Relaxed structures from a DFT study of the reaction CH3S* → CH3* + S* at a full inhibitor layer of methanethiol (bound by MeSH → CH3S* + ½ H2; 7.8 per nm²) on bare Mo(110)

They can include metastable forms and reference structures, such as a clean host or a free molecule. Learned potentials proposed many of the starting structures, and made any amorphous part.

A slab (C12H36Mo88S12), relaxed in r2SCAN+rVV10 with the first 44 atoms held:
148
Lattice="12.9631 0 0 -6.1003 11.8623 0 0 0 27.5" pbc="T T F"
Mo 6.482 0 6
Mo 9.15 0.539 6
Mo 11.819 1.078 6
Mo 1.525 1.618 6
Mo 4.194 2.157 6
Mo 6.863 2.696 6
Mo 9.532 3.235 6
Mo -0.762 3.774 6
Mo 1.906 4.314 6
Mo 4.575 4.853 6
Mo 7.244 5.392 6
Mo -3.05 5.931 6
Mo -0.381 6.47 6
Mo 2.288 7.01 6
Mo 4.957 7.549 6
Mo 7.625 8.088 6
Mo -2.669 8.627 6
Mo 0 9.166 6
Mo 2.669 9.706 6
Mo 5.338 10.245 6
Mo -4.957 10.784 6
Mo -2.288 11.323 6
Mo 0 0 8.223
Mo 2.669 0.539 8.223
Mo 5.338 1.078 8.223
Mo 8.007 1.618 8.223
Mo 10.676 2.157 8.223
Mo 0.381 2.696 8.223
Mo 3.05 3.235 8.223
Mo 5.719 3.774 8.223
Mo 8.388 4.314 8.223
Mo -1.906 4.853 8.223
Mo 0.763 5.392 8.223
Mo 3.431 5.931 8.223
Mo 6.1 6.47 8.223
Mo 8.769 7.01 8.223
Mo -1.525 7.549 8.223
Mo 1.144 8.088 8.223
Mo 3.813 8.627 8.223
Mo 6.482 9.166 8.223
Mo -3.813 9.706 8.223
Mo -1.144 10.245 8.223
Mo 1.525 10.784 8.223
Mo 4.194 11.323 8.223
Mo 11.836 1.055 10.416
Mo 1.529 1.61 10.436
Mo 4.185 2.153 10.442
Mo 9.517 3.242 10.393
Mo 1.87 4.317 10.442
Mo 4.609 4.837 10.419
Mo 2.304 6.987 10.416
Mo 4.96 7.542 10.437
Mo 7.617 8.084 10.442
Mo -0.015 9.173 10.393
Mo 5.302 10.247 10.443
Mo -4.924 10.769 10.419
Mo 6.526 0.005 10.473
Mo 9.155 0.543 10.532
Mo 6.861 2.656 10.456
Mo -0.756 3.764 10.496
Mo 7.231 5.432 10.451
Mo -3.006 5.935 10.474
Mo -0.377 6.475 10.532
Mo -2.671 8.588 10.456
Mo 2.675 9.695 10.496
Mo -2.3 11.363 10.451
Mo 0.008 0.016 12.513
Mo 3.042 3.219 12.528
Mo 8.315 4.323 12.474
Mo 3.439 5.947 12.512
Mo 6.473 9.149 12.528
Mo -1.217 10.254 12.475
Mo 5.682 3.831 12.63
Mo -3.849 9.763 12.63
Mo 8.054 1.705 12.73
Mo 10.719 2.133 12.654
Mo 0.371 2.726 12.661
Mo -2.002 4.839 12.693
Mo -1.479 7.636 12.731
Mo 1.184 8.067 12.654
Mo 3.802 8.656 12.663
Mo 1.43 10.772 12.692
Mo 2.654 0.491 12.778
Mo 5.366 1.13 12.762
Mo 0.783 5.31 12.794
Mo 6.087 6.423 12.778
Mo 8.798 7.063 12.761
Mo 4.214 11.24 12.795
S 11.681 0.708 14.34
S 9.398 3.245 14.314
S 2.15 6.643 14.339
S -0.137 9.174 14.317
S 3.806 1.937 14.383
S 7.239 7.868 14.384
S 7.017 0.482 14.476
S -2.514 6.412 14.478
S 0.114 3.949 14.779
S 5.368 5.032 14.754
S 3.546 9.881 14.781
S -4.161 10.962 14.756
H -1.865 11.105 15.548
H 2.406 4.032 15.638
H 7.662 5.175 15.552
H 5.839 9.963 15.638
C 6.745 4.732 15.938
C -2.781 10.665 15.937
C 1.445 3.692 16.021
H 6.878 3.654 16.023
H -2.649 9.587 16.024
C 4.879 9.62 16.021
C 11.935 0.85 16.147
C 9.808 3.316 16.109
C 2.41 6.784 16.145
C 0.278 9.245 16.111
C 7.518 0.696 16.233
C 4.128 1.923 16.195
H 1.488 2.623 16.22
H 10.838 3.666 16.174
C -1.998 6.625 16.231
C 7.563 7.853 16.196
H 4.923 8.55 16.216
H 1.304 9.607 16.174
H 8.545 0.332 16.296
H -0.969 6.266 16.284
H 12.76 0.182 16.393
H 4.962 1.255 16.385
H -0.766 1.885 16.358
H 3.239 6.118 16.386
H 8.399 7.187 16.384
H 2.667 7.819 16.357
H 7.454 1.746 16.508
H 9.705 2.323 16.537
H 4.376 2.947 16.474
H -2.064 7.675 16.508
H 0.189 8.25 16.536
H 7.808 8.877 16.477
H 9.119 4.007 16.589
H -0.417 9.926 16.596
H 11.025 0.56 16.67
H 3.238 1.584 16.717
H 1.503 6.487 16.67
H 6.674 7.51 16.72
H 6.873 0.094 16.872
H 1.186 4.221 16.941
H 6.491 5.152 16.914
H -2.634 6.019 16.875
H 4.62 10.147 16.942
H -3.033 11.088 16.912
